Monoclinic MgInTe2I from first principles

MgInTe2I was derived from MgAlSe2I (P2/m; itself a randomly generated crystal) by replacing Al by In, then replacing Se by Te.

The geometry is from PBEsol (GPAW, 550 eV cutoff) under symmetry constraints. Values from the machine-learned potential PET-MAD-S 1.6 follow a separate relaxation.

Computing times, on virtual CPUs of a shared server
Method | k-points | One run
PBEsol (GPAW) | 9×10×5 | 4.4 min on 2 CPUs
PET-MAD-S 1.6 | n/a | under 1 s on 1 CPU
One run is the wall time to compute the 5-atom cell from scratch, at fixed geometry with those k-points, plus any analysis of its bands, orbitals and charges, which differs between methods.

A machine-learned potential finds that this structure, once disturbed, distorts and gains at least 107 meV per atom. The formation energy's elemental references include the I2 molecule.

The crystal is monoclinic (P2/m). Its primitive cell in POSCAR format:
MgInTe2I
1.0
-0.8596 0 -4.3242
0 4.1452 0
8.9216 0 -0.1643
Mg In Te I
1 1 2 1
Direct
0.5 0.5 0.5
0.5 0 0
0.7031 0.5 0.8162
0.2969 0.5 0.1838
0 0 0.5

Mg has 4 I at 3.03 and 2 Te at 2.80 Å; In has 4 Te at 2.88 Å.

Property | PBEsol | PET-MAD-S 1.6
Formation energy (eV/atom) | −0.443 | −0.611
Volume per atom (Å³) | 32.10 | 33.23

It has no band gap in PBEsol.

At 0 K, PET-MAD-S 1.6 finds it unstable against strain.